Relaxed structures: P-6m2 WC(10-11) on Pnma Co2Si(100)

5 cells of WC(10-11) on 2 of Co2Si(100), with [10-1-2] along [010]; the film is strained by −3.4% and −3.9% in the plane and +2.1% along its normal. The learned potential PET-MAD placed the film on the substrate, for up to three pairs of terminations. DFT then relaxed up to 6 Å on each side of the interface, with the rest of the substrate held and the rest of the film rigid, and the same atoms of each slab alone.

The interface (35 C, 40 Co, 20 Si and 35 W atoms), relaxed in r2SCAN+rVV10:
130
Lattice="-7.3186 0 0 -3.6593 -6.9824 0 0 0 38.4" pbc="T T F"
Co -6.401 -1.979 7.017
Co -2.742 -1.979 7.017
Co -10.062 -6.524 7.589
Co -6.403 -6.524 7.589
Si -6.403 -4.244 7.595
Si -2.744 -4.244 7.595
Si -4.572 -0.762 7.929
Si -0.913 -0.762 7.929
Co -8.232 -3.03 8.282
Co -4.573 -3.03 8.282
Co -8.232 -5.376 8.764
Co -4.573 -5.376 8.764
Co -6.403 -1.522 9.228
Co -2.744 -1.522 9.228
Si -10.062 -6.226 9.94
Si -6.403 -6.226 9.94
Co -6.404 -3.92 9.882
Co -2.745 -3.92 9.882
Si -8.233 -2.755 10.519
Si -4.574 -2.755 10.519
Co -4.574 -0.445 10.549
Co -0.915 -0.445 10.549
Co -8.234 -5.038 11.207
Co -4.575 -5.038 11.207
Co -6.404 -1.948 11.602
Co -2.744 -1.948 11.602
Co -10.063 -6.53 12.214
Co -6.404 -6.53 12.214
Si -6.404 -4.23 12.341
Si -2.745 -4.23 12.341
Si -4.574 -0.739 12.834
Si -0.915 -0.739 12.834
Co -8.236 -3.035 12.979
Co -4.575 -3.032 12.981
Co -8.218 -5.45 13.59
Co -4.593 -5.459 13.562
Co -6.404 -1.537 14.015
Co -2.737 -1.515 14.004
Si -10.067 -6.243 14.646
Co -6.404 -3.933 14.611
Co -2.749 -3.931 14.618
Si -6.401 -6.247 14.77
Si -8.235 -2.742 15.259
Si -4.581 -2.718 15.271
Co -4.576 -0.437 15.316
Co -0.902 -0.456 15.362
Co -4.618 -5.012 15.894
Co -8.2 -5.002 15.992
Co -2.733 -1.941 16.432
Co -6.436 -1.998 16.523
Co -10.08 -6.559 16.865
Si -2.793 -4.231 16.998
Co -6.39 -6.542 17.108
Si -6.352 -4.205 17.209
Si -4.632 -0.736 17.526
Si -0.866 -0.805 17.679
Co -8.339 -3.11 17.837
Co -4.477 -2.901 17.959
Co -4.437 -5.415 18.151
Co -8.416 -5.511 18.334
W -6.443 -2.597 19.534
W -2.791 -1.26 19.458
W -10.12 -6.786 19.626
W -2.796 -4.006 19.636
W -6.395 -5.422 19.667
C -8.011 -4.001 19.778
C -8.007 -6.797 19.885
C -4.371 -2.637 19.893
C -0.729 -1.188 19.9
C -4.32 -5.411 20.022
W -4.839 -6.819 21.523
W -8.49 -5.413 21.513
W -4.84 -3.997 21.527
W -8.501 -2.602 21.472
W -4.829 -1.221 21.476
C -10.058 -6.816 21.829
C -6.409 -5.407 21.834
C -2.742 -4.008 21.821
C -6.413 -2.605 21.785
C -2.749 -1.223 21.803
W -6.885 -6.811 23.426
W -3.225 -5.411 23.428
W -6.89 -4.007 23.424
W -3.226 -2.613 23.419
W -6.883 -1.224 23.421
C -4.79 -6.809 23.744
C -8.451 -5.412 23.731
C -4.796 -4.01 23.742
C -8.454 -2.613 23.727
C -4.793 -1.224 23.731
W -8.934 -6.807 25.337
W -5.275 -5.411 25.337
W -8.934 -4.014 25.337
W -5.275 -2.618 25.337
W -1.615 -1.221 25.337
C -6.843 -6.806 25.659
C -3.184 -5.409 25.659
C -6.843 -4.013 25.659
C -3.184 -2.616 25.659
C -6.843 -1.22 25.659
W -3.674 -6.807 27.266
W -7.333 -5.411 27.266
W -3.674 -4.014 27.266
W -7.333 -2.618 27.266
W -3.674 -1.221 27.266
C -8.902 -6.807 27.586
C -5.243 -5.411 27.586
C -8.902 -4.014 27.586
C -5.243 -2.618 27.586
C -1.583 -1.221 27.586
W -5.728 -6.807 29.203
W -9.388 -5.411 29.203
W -5.728 -4.014 29.203
W -2.069 -2.618 29.203
W -5.728 -1.221 29.203
C -3.643 -6.808 29.509
C -7.302 -5.411 29.509
C -3.643 -4.015 29.509
C -7.302 -2.618 29.509
C -3.643 -1.222 29.509
W -7.795 -6.807 31.099
W -4.136 -5.41 31.099
W -7.795 -4.014 31.099
W -4.136 -2.617 31.099
W -7.795 -1.221 31.099
C -5.679 -6.804 31.402
C -9.338 -5.408 31.402
C -5.679 -4.012 31.402
C -2.02 -2.615 31.402
C -5.679 -1.219 31.402

The strained slab of P-6m2 WC(10-11) alone (35 C and 35 W atoms), relaxed in r2SCAN+rVV10:
70
Lattice="-7.3186 0 0 -3.6593 -6.9824 0 0 0 25.6" pbc="T T F"
W -10.16 -6.808 6.941
W -6.5 -5.411 6.941
W -2.841 -4.015 6.941
W -6.5 -2.618 6.941
W -2.841 -1.222 6.941
C -8.075 -6.806 7.18
C -4.416 -5.409 7.18
C -8.075 -4.013 7.18
C -4.416 -2.616 7.18
C -0.757 -1.22 7.18
W -4.877 -6.806 8.791
W -8.536 -5.41 8.791
W -4.877 -4.013 8.791
W -8.536 -2.617 8.791
W -4.877 -1.22 8.791
C -10.111 -6.806 9.075
C -6.451 -5.41 9.075
C -2.792 -4.013 9.075
C -6.451 -2.617 9.075
C -2.792 -1.22 9.075
W -6.928 -6.807 10.701
W -3.268 -5.41 10.701
W -6.928 -4.014 10.701
W -3.268 -2.617 10.701
W -6.927 -1.221 10.701
C -4.836 -6.807 11.017
C -8.495 -5.41 11.017
C -4.836 -4.014 11.017
C -8.495 -2.617 11.017
C -4.836 -1.221 11.017
W -8.973 -6.807 12.617
W -5.314 -5.411 12.617
W -8.973 -4.014 12.617
W -5.314 -2.618 12.617
W -1.655 -1.221 12.617
C -6.882 -6.805 12.939
C -3.223 -5.409 12.939
C -6.882 -4.013 12.939
C -3.223 -2.616 12.939
C -6.882 -1.22 12.939
W -3.713 -6.807 14.546
W -7.372 -5.411 14.546
W -3.713 -4.014 14.546
W -7.372 -2.618 14.546
W -3.713 -1.221 14.546
C -8.941 -6.807 14.866
C -5.282 -5.411 14.866
C -8.941 -4.014 14.866
C -5.282 -2.618 14.866
C -1.623 -1.221 14.866
W -5.768 -6.807 16.483
W -9.427 -5.41 16.483
W -5.768 -4.014 16.483
W -2.108 -2.618 16.483
W -5.768 -1.221 16.483
C -3.682 -6.808 16.789
C -7.341 -5.411 16.789
C -3.682 -4.015 16.789
C -7.341 -2.618 16.789
C -3.682 -1.222 16.789
W -7.834 -6.807 18.379
W -4.175 -5.41 18.379
W -7.834 -4.014 18.379
W -4.175 -2.617 18.379
W -7.834 -1.221 18.379
C -5.718 -6.804 18.682
C -9.378 -5.408 18.682
C -5.718 -4.011 18.682
C -2.059 -2.615 18.682
C -5.718 -1.219 18.682

The interface (35 C, 40 Co, 20 Si and 35 W atoms), relaxed in r2SCAN+rVV10:
130
Lattice="-7.3186 0 0 -3.6593 -6.9824 0 0 0 38.4" pbc="T T F"
Co -10.064 -6.505 6.915
Co -6.405 -6.505 6.915
Si -6.402 -4.266 7.043
Si -2.743 -4.266 7.043
Si -4.576 -0.695 7.503
Si -0.916 -0.695 7.503
Co -8.232 -3.044 7.651
Co -4.573 -3.044 7.651
Co -8.234 -5.372 8.152
Co -4.575 -5.372 8.152
Co -6.405 -1.581 8.498
Co -2.745 -1.581 8.498
Si -10.063 -6.279 9.258
Si -6.403 -6.279 9.258
Co -6.404 -3.941 9.265
Co -2.745 -3.941 9.265
Si -8.233 -2.752 9.864
Si -4.573 -2.752 9.864
Co -4.575 -0.442 9.902
Co -0.916 -0.442 9.902
Co -8.233 -5.038 10.574
Co -4.574 -5.038 10.574
Co -6.404 -1.947 10.934
Co -2.745 -1.947 10.934
Co -10.064 -6.536 11.553
Co -6.404 -6.536 11.553
Si -6.403 -4.228 11.703
Si -2.744 -4.228 11.703
Si -4.574 -0.739 12.184
Si -0.915 -0.739 12.184
Co -8.233 -3.038 12.312
Co -4.574 -3.038 12.312
Co -8.233 -5.48 12.95
Co -4.579 -5.489 12.922
Co -6.407 -1.518 13.345
Co -2.743 -1.524 13.362
Co -6.402 -3.943 13.93
Co -2.74 -3.949 13.966
Si -10.077 -6.238 14.117
Si -6.396 -6.234 14.145
Si -8.235 -2.765 14.592
Si -4.575 -2.744 14.575
Co -4.573 -0.452 14.725
Co -0.926 -0.482 14.765
Co -8.194 -4.971 15.321
Co -4.594 -4.992 15.262
Co -6.426 -2.01 15.728
Co -2.724 -1.97 15.772
Co -10.112 -6.605 16.334
Co -6.372 -6.561 16.398
Si -2.704 -4.285 16.586
Si -6.46 -4.299 16.849
Co -4.574 -3.103 16.964
Si -4.569 -0.824 16.985
Co -8.263 -3.094 17.22
Si -0.922 -0.782 17.157
Co -8.294 -5.631 17.572
Co -4.522 -5.387 17.561
Co -6.315 -1.76 18.077
Co -2.89 -1.808 18.26
W -8.299 -4.607 19.62
W -4.676 -3.264 19.59
W -4.669 -0.394 19.648
W -4.64 -6.052 19.653
W -8.259 -1.845 19.715
C -2.604 -3.172 19.912
C -2.582 -0.512 19.921
C -6.235 -4.646 20.045
C -6.158 -1.831 20.001
C -9.889 -5.995 20.07
W -6.696 -6.028 21.564
W -3.038 -4.62 21.563
W -6.685 -3.244 21.586
W -3.048 -1.84 21.575
W -6.688 -0.431 21.591
C -4.603 -6.02 21.926
C -8.264 -4.632 21.911
C -4.61 -3.236 21.895
C -8.274 -1.841 21.904
C -4.607 -0.432 21.898
W -8.738 -6.023 23.503
W -5.079 -4.629 23.505
W -8.741 -3.235 23.503
W -5.081 -1.836 23.499
W -1.424 -0.438 23.505
C -6.651 -6.023 23.821
C -2.992 -4.631 23.821
C -6.65 -3.233 23.821
C -2.99 -1.838 23.821
C -6.652 -0.438 23.821
W -3.465 -6.026 25.419
W -7.125 -4.629 25.419
W -3.465 -3.233 25.419
W -7.125 -1.836 25.419
W -3.465 -0.44 25.419
C -8.693 -6.024 25.741
C -5.034 -4.628 25.741
C -8.693 -3.231 25.741
C -5.034 -1.835 25.741
C -1.374 -0.438 25.741
W -5.524 -6.026 27.348
W -9.183 -4.629 27.348
W -5.524 -3.233 27.348
W -1.864 -1.837 27.348
W -5.524 -0.44 27.348
C -3.434 -6.026 27.668
C -7.093 -4.629 27.668
C -3.434 -3.233 27.668
C -7.093 -1.836 27.668
C -3.434 -0.44 27.668
W -7.579 -6.026 29.285
W -3.919 -4.629 29.285
W -7.579 -3.233 29.285
W -3.919 -1.836 29.285
W -0.26 -0.44 29.285
C -5.493 -6.026 29.592
C -9.152 -4.63 29.592
C -5.493 -3.233 29.592
C -1.834 -1.837 29.592
C -5.493 -0.44 29.592
W -9.645 -6.025 31.181
W -5.986 -4.629 31.181
W -2.327 -3.232 31.181
W -5.986 -1.836 31.181
W -2.327 -0.439 31.181
C -7.529 -6.023 31.485
C -3.87 -4.627 31.485
C -7.529 -3.23 31.485
C -3.87 -1.834 31.485
C -7.529 -0.437 31.485

The interface (35 C, 40 Co, 20 Si and 35 W atoms), relaxed in r2SCAN+rVV10:
130
Lattice="-7.3186 0 0 -3.6593 -6.9824 0 0 0 38.4" pbc="T T F"
Co -8.227 -5.199 6.899
Co -4.568 -5.199 6.899
Co -6.397 -1.867 7.221
Co -2.738 -1.867 7.221
Si -6.4 -4.126 7.754
Si -2.74 -4.126 7.754
Co -10.061 -6.464 7.973
Co -6.402 -6.464 7.973
Si -4.572 -0.751 8.093
Si -0.913 -0.751 8.093
Co -8.23 -3.006 8.512
Co -4.571 -3.006 8.512
Co -8.232 -5.432 9.18
Co -4.573 -5.432 9.18
Co -6.407 -1.491 9.504
Co -2.747 -1.491 9.504
Co -6.405 -3.919 10.116
Co -2.746 -3.919 10.116
Si -10.062 -6.222 10.317
Si -6.403 -6.222 10.317
Si -8.233 -2.759 10.776
Si -4.574 -2.759 10.776
Co -4.575 -0.455 10.881
Co -0.916 -0.455 10.881
Co -8.234 -5.007 11.54
Co -4.575 -5.007 11.54
Co -6.406 -1.96 11.896
Co -2.746 -1.96 11.896
Co -10.063 -6.53 12.538
Co -6.404 -6.53 12.538
Si -6.404 -4.23 12.665
Si -2.745 -4.23 12.665
Si -0.917 -0.744 13.145
Si -4.57 -0.744 13.151
Co -8.235 -3.036 13.3
Co -4.575 -3.034 13.297
Co -8.246 -5.465 13.912
Co -4.564 -5.466 13.916
Co -6.407 -1.514 14.307
Co -2.739 -1.539 14.329
Co -6.4 -3.929 14.911
Co -2.757 -3.934 14.936
Si -6.4 -6.25 15.004
Si -10.07 -6.266 15.064
Si -4.56 -2.751 15.583
Si -8.253 -2.737 15.58
Co -0.945 -0.469 15.693
Co -4.547 -0.444 15.671
Co -4.553 -5.074 16.315
Co -8.28 -5.021 16.282
Co -6.368 -1.945 16.728
Co -2.798 -1.924 16.904
Si -6.458 -4.209 17.169
Co -6.487 -6.458 17.347
Co -10.018 -6.573 17.366
Si -2.717 -4.204 17.368
Si -4.592 -0.903 17.927
Si -0.948 -0.594 17.954
Co -4.702 -3.273 18.12
Co -8.156 -3.001 18.065
W -10.138 -5.626 19.625
W -6.486 -1.487 19.623
W -6.526 -4.277 19.705
W -2.813 -2.834 19.697
W -2.845 -0.029 19.698
C -4.412 -4.188 19.952
C -8.05 -2.872 20.013
C -4.412 -1.401 20.001
C -0.751 -0.095 19.985
C -8.114 -5.634 20.098
W -4.877 -5.639 21.573
W -8.552 -4.242 21.619
W -4.889 -2.83 21.585
W -1.216 -1.442 21.598
W -4.89 -0.038 21.611
C -10.126 -5.636 21.926
C -6.451 -4.242 21.913
C -2.801 -2.829 21.906
C -6.455 -1.446 21.908
C -2.79 -0.041 21.937
W -6.928 -5.633 23.527
W -3.278 -4.236 23.523
W -6.933 -2.839 23.519
W -3.273 -1.444 23.523
W -6.934 -0.047 23.522
C -4.84 -5.633 23.831
C -8.506 -4.238 23.839
C -4.844 -2.839 23.832
C -1.181 -1.445 23.838
C -4.84 -0.046 23.839
W -8.981 -5.633 25.437
W -5.322 -4.237 25.437
W -1.662 -2.84 25.437
W -5.322 -1.444 25.437
W -1.662 -0.047 25.437
C -6.89 -5.632 25.759
C -3.231 -4.235 25.759
C -6.89 -2.839 25.759
C -3.231 -1.442 25.759
C -6.89 -0.046 25.759
W -3.721 -5.633 27.366
W -7.38 -4.237 27.366
W -3.721 -2.84 27.366
W -7.38 -1.444 27.366
W -3.721 -0.047 27.366
C -8.949 -5.633 27.686
C -5.29 -4.237 27.686
C -1.631 -2.84 27.686
C -5.29 -1.444 27.686
C -1.631 -0.047 27.686
W -5.775 -5.633 29.303
W -9.435 -4.237 29.303
W -5.775 -2.84 29.303
W -2.116 -1.444 29.303
W -5.775 -0.047 29.303
C -3.69 -5.634 29.61
C -7.349 -4.237 29.61
C -3.69 -2.841 29.61
C -7.349 -1.444 29.61
C -3.69 -0.048 29.61
W -7.842 -5.633 31.2
W -4.183 -4.236 31.2
W -7.842 -2.84 31.2
W -4.183 -1.443 31.2
W -0.523 -0.047 31.2
C -5.726 -5.63 31.503
C -9.385 -4.234 31.503
C -5.726 -2.838 31.503
C -2.067 -1.441 31.503
C -5.726 -0.045 31.503
